Relaxed structures: P21/c LaVO4(010) on P-4m2 Si3Ge(210) [diamond structure (310)]

2 cells of LaVO4(010) on 2 of Si3Ge(210), with [001] along [1-20]; the film is strained by +5.0% and −0.4% in the plane and −1.2% along its normal. The learned potential PET-MAD placed the film on the substrate, for up to three pairs of terminations. DFT then relaxed up to 6 Å on each side of the interface, with the rest of the substrate held and the rest of the film rigid, and the same atoms of each slab alone.

The interface (26 Ge, 12 H, 20 La, 80 O, 78 Si and 20 V atoms), relaxed in r2SCAN+rVV10:
236
Lattice="0 8.6493 0 -10.9919 0 0 0 0 56" pbc="T T F"
H -8.513 3.709 7.104
H -3.017 3.709 7.104
H -6.966 5.462 7.536
H -1.47 5.462 7.536
H -10.45 6.645 7.99
H -4.954 6.645 7.99
H -9.943 2.549 8.074
H -4.447 2.549 8.074
H -6.067 0.759 8.185
H -0.571 0.759 8.185
Si -7.999 4.6 8.173
Si -2.503 4.6 8.173
H -7.453 8.232 8.875
H -1.957 8.232 8.875
Ge -10.886 1.829 9.028
Ge -5.39 1.829 9.028
Si -9.601 6.06 9.069
Si -4.105 6.06 9.069
Si -6.899 3.449 9.902
Si -1.403 3.449 9.902
Si -8.303 7.753 9.997
Si -2.807 7.753 9.997
Si -9.597 0.883 10.789
Si -4.101 0.883 10.789
Ge -5.496 5.164 10.782
Ge 0 5.164 10.782
Si -8.243 2.6 11.642
Si -2.747 2.6 11.642
Si -6.894 6.901 11.664
Si -1.398 6.901 11.664
Ge -5.507 0.002 12.51
Ge -0.011 0.002 12.51
Si -9.581 4.33 12.515
Si -4.085 4.33 12.515
Si -6.907 1.734 13.377
Si -1.411 1.734 13.377
Si -8.24 6.053 13.39
Si -2.744 6.053 13.39
Ge -5.496 3.46 14.244
Ge 0 3.46 14.244
Si -9.591 7.784 14.244
Si -4.095 7.784 14.244
Si -8.244 0.865 15.109
Si -2.748 0.865 15.109
Si -6.897 5.19 15.109
Si -1.401 5.19 15.109
Si -9.591 2.595 15.974
Si -4.095 2.595 15.974
Ge -5.496 6.919 15.974
Ge 0 6.919 15.974
Si -6.897 0 16.839
Si -1.401 0 16.839
Si -8.244 4.325 16.839
Si -2.748 4.325 16.839
Ge -5.496 1.73 17.704
Ge 0 1.73 17.704
Si -9.591 6.054 17.704
Si -4.095 6.054 17.704
Si -6.897 3.46 18.569
Si -1.401 3.46 18.569
Si -8.244 7.784 18.569
Si -2.748 7.784 18.569
Si -9.591 0.865 19.433
Si -4.095 0.865 19.433
Ge -5.496 5.19 19.433
Ge 0 5.19 19.433
Si -8.244 2.595 20.299
Si -2.748 2.595 20.299
Si -6.897 6.919 20.299
Si -1.401 6.919 20.299
Ge -5.496 0 21.163
Ge 0 0 21.163
Si -9.591 4.325 21.163
Si -4.095 4.325 21.163
Si -6.897 1.73 22.028
Si -1.401 1.73 22.028
Si -8.244 6.054 22.028
Si -2.748 6.054 22.028
Ge -5.496 3.46 22.893
Ge 0 3.46 22.893
Si -9.591 7.784 22.893
Si -4.095 7.784 22.893
Si -8.244 0.865 23.758
Si -2.748 0.865 23.758
Si -6.897 5.19 23.758
Si -1.401 5.19 23.758
Si -9.591 2.595 24.623
Si -4.095 2.595 24.623
Ge -5.496 6.919 24.623
Ge 0 6.919 24.623
Si -2.792 4.374 25.42
Si -8.226 4.313 25.537
Si -6.887 8.645 25.522
Si -1.423 8.623 25.49
Ge -10.969 1.664 26.301
Si -4.144 6.093 26.35
Ge -5.524 1.76 26.417
Si -9.572 6.022 26.424
Si -1.346 3.478 26.99
Si -2.814 7.832 27.225
Si -8.156 7.702 27.296
Si -6.933 3.48 27.375
Si -9.616 0.695 28.041
Ge -0.013 5.075 28.119
Si -4.1 0.98 28.18
Ge -5.398 5.229 28.203
Si -2.763 2.868 28.695
Si -1.7 6.595 28.88
Si -8.472 2.544 29.019
Si -6.647 7.077 29.102
Si -3.476 4.916 29.713
Ge -0.147 8.386 29.656
Si -0.934 2.022 29.841
Ge -5.214 0.115 30.148
Si -10.232 3.777 30.068
O -7.372 6.443 30.551
Si -7.093 1.538 30.654
O -1.61 1.859 31.429
O -8.089 0.518 31.651
O -6.668 2.658 31.881
V -7.762 7.398 31.992
O -1.899 4.663 32.355
La -5.022 5.086 32.448
La -10.564 0.752 32.49
O -0.856 7.238 32.467
V -2.212 3.047 32.588
O -9.215 6.932 32.656
O -3.886 2.817 32.896
O -3.718 6.939 33.035
O -6.505 7.199 33.18
O -9.248 2.76 33.267
V -7.567 2.912 33.433
La -10.644 4.962 33.498
La -4.814 0.508 33.601
V -2.097 7.24 33.585
O -1.03 2.698 33.811
O -7.269 4.558 33.769
O -2.304 0.233 34.043
O -6.818 1.857 34.577
O -10.355 0.34 34.787
O -4.766 4.782 34.814
O -1.458 6.192 34.814
O -9.485 6.269 35.373
O -4.044 1.936 35.495
La -6.86 5.944 35.804
O -5.213 7.983 35.778
La -1.358 1.594 35.914
V -4.125 3.594 35.907
O -10.731 3.753 35.852
V -9.622 7.892 35.896
O -7.995 8.235 36.28
O -2.517 3.888 36.353
O -8.031 3.907 36.684
O -2.537 8.229 36.788
La -6.849 1.617 37.207
V -9.652 3.573 37.15
O -5.229 3.67 37.211
La -1.353 5.942 37.207
V -4.156 7.897 37.15
O -10.725 7.994 37.211
O -9.537 1.915 37.564
O -4.041 6.24 37.564
O -4.852 0.285 38.346
O -1.423 1.845 38.26
O -10.348 4.61 38.346
O -6.919 6.17 38.26
O -7.735 0.216 39.045
O -2.239 4.54 39.045
La -10.418 0.509 39.4
O -6.538 2.78 39.4
La -4.922 4.834 39.4
O -1.042 7.104 39.4
V -2.12 2.882 39.456
V -7.616 7.207 39.456
O -3.717 2.511 39.877
O -9.213 6.836 39.877
O -9.213 2.509 40.319
O -3.717 6.833 40.319
V -7.616 2.882 40.736
V -2.12 7.207 40.736
La -4.92 0.509 40.791
O -1.043 2.779 40.791
La -10.416 4.834 40.791
O -6.539 7.104 40.791
O -2.24 0.216 41.147
O -7.736 4.541 41.147
O -10.357 0.286 41.848
O -4.861 4.61 41.848
O -6.918 1.846 41.931
O -1.422 6.171 41.931
O -4.039 1.916 42.628
O -9.535 6.24 42.628
La -1.357 1.621 42.983
V -4.157 3.574 43.041
O -10.73 3.675 42.984
La -6.853 5.946 42.983
V -9.653 7.898 43.041
O -5.234 8 42.984
O -2.562 3.949 43.458
O -8.057 8.274 43.458
O -8.045 3.911 43.878
O -2.549 8.236 43.878
V -9.648 3.595 44.309
V -4.152 7.92 44.309
La -6.881 1.636 44.407
O -5.233 3.718 44.367
La -1.385 5.961 44.407
O -10.729 8.042 44.367
O -9.542 1.963 44.777
O -4.046 6.288 44.777
O -1.483 1.794 45.441
O -6.979 6.119 45.441
O -4.831 0.321 45.507
O -10.327 4.645 45.507
O -7.828 0.162 46.132
O -2.332 4.486 46.132
La -10.459 0.523 46.544
O -6.615 2.881 46.467
La -4.963 4.848 46.544
O -1.119 7.206 46.467
V -2.088 2.883 46.661
V -7.584 7.208 46.661
O -3.661 2.522 47.278
O -9.156 6.847 47.278
O -9.14 2.201 47.702
O -3.644 6.526 47.702
O -0.815 2.841 47.773
O -6.311 7.165 47.773
La -4.657 0.35 47.887
La -10.153 4.675 47.887
V -7.482 2.654 47.953
V -1.986 6.978 47.953
O -7.719 4.228 48.526
O -2.223 8.553 48.526
O -6.463 1.609 48.845
O -0.968 5.933 48.845

The strained slab of P21/c LaVO4(010) alone (20 La, 80 O and 20 V atoms), relaxed in r2SCAN+rVV10:
120
Lattice="0 8.6493 0 -10.9919 0 0 0 0 30.72" pbc="T T F"
O -1.06 1.598 6.569
O -6.73 5.98 6.571
O -7.931 8.61 7.012
O -1.302 4.339 7.196
V -1.822 2.769 7.545
V -7.621 7.042 7.57
La -10.277 0.486 7.665
O -6.286 2.527 7.677
O -3.548 2.714 7.74
O -0.898 7.291 7.727
La -5.091 4.807 7.793
O -9.197 6.519 7.983
O -3.698 6.785 8.076
O -9.146 2.632 8.292
V -7.51 2.797 8.816
V -2.187 7.198 8.8
La -4.965 0.583 8.918
La -10.672 4.823 8.894
O -0.969 2.556 9.038
O -6.551 7.187 8.951
O -7.278 4.442 9.212
O -2.529 0.126 9.385
O -10.36 0.26 10.024
O -1.578 6.11 10.026
O -6.979 1.721 10.062
O -4.72 4.803 10.124
O -4.096 2.016 10.657
O -9.561 6.228 10.756
La -1.386 1.552 11.147
O -10.759 3.702 11.149
La -6.871 5.966 11.123
O -5.215 8.053 11.109
V -4.127 3.621 11.229
V -9.652 7.861 11.208
O -8.041 8.193 11.625
O -2.515 3.852 11.687
O -8.061 3.906 12.02
O -2.552 8.226 12.113
La -6.869 1.609 12.519
V -9.671 3.564 12.462
O -5.249 3.661 12.523
La -1.373 5.934 12.519
V -4.175 7.889 12.462
O -10.745 7.986 12.523
O -9.556 1.907 12.876
O -4.06 6.231 12.876
O -1.443 1.837 13.572
O -6.939 6.161 13.572
O -4.872 0.276 13.658
O -10.368 4.601 13.658
O -7.755 0.207 14.357
O -2.259 4.532 14.357
La -10.437 0.501 14.712
O -6.558 2.771 14.712
La -4.941 4.825 14.712
O -1.062 7.096 14.712
V -2.14 2.873 14.767
V -7.636 7.198 14.767
O -3.736 2.503 15.188
O -9.232 6.827 15.188
O -9.233 2.5 15.631
O -3.737 6.825 15.631
V -7.636 2.873 16.047
V -2.14 7.198 16.047
La -4.939 0.501 16.102
O -1.063 2.771 16.103
La -10.435 4.825 16.102
O -6.559 7.095 16.103
O -2.259 0.207 16.459
O -7.755 4.532 16.459
O -10.376 0.277 17.159
O -6.937 1.838 17.242
O -4.88 4.602 17.159
O -1.442 6.162 17.242
O -4.059 1.907 17.939
O -9.555 6.232 17.939
La -1.377 1.613 18.295
O -10.75 3.667 18.296
La -6.873 5.937 18.295
O -5.254 7.991 18.296
V -4.177 3.565 18.352
V -9.673 7.89 18.352
O -2.581 3.941 18.769
O -8.077 8.265 18.769
O -8.064 3.902 19.189
O -2.568 8.227 19.189
V -9.668 3.586 19.62
V -4.172 7.911 19.62
La -6.901 1.627 19.718
O -5.253 3.709 19.679
La -1.405 5.952 19.718
O -10.749 8.034 19.679
O -9.561 1.955 20.089
O -4.065 6.279 20.089
O -4.851 0.312 20.818
O -1.502 1.786 20.752
O -10.347 4.637 20.818
O -6.998 6.111 20.752
O -7.848 0.153 21.443
O -2.352 4.478 21.443
O -6.635 2.873 21.778
O -1.139 7.197 21.778
La -10.478 0.514 21.855
La -4.982 4.839 21.855
V -2.107 2.875 21.972
V -7.603 7.199 21.972
O -3.68 2.514 22.589
O -9.176 6.838 22.589
O -9.16 2.193 23.014
O -3.664 6.517 23.014
O -0.835 2.832 23.084
O -6.331 7.157 23.084
La -4.677 0.342 23.198
La -10.173 4.666 23.198
V -7.502 2.645 23.264
V -2.006 6.97 23.264
O -7.739 4.22 23.837
O -2.243 8.544 23.837
O -6.483 1.6 24.157
O -0.987 5.925 24.157
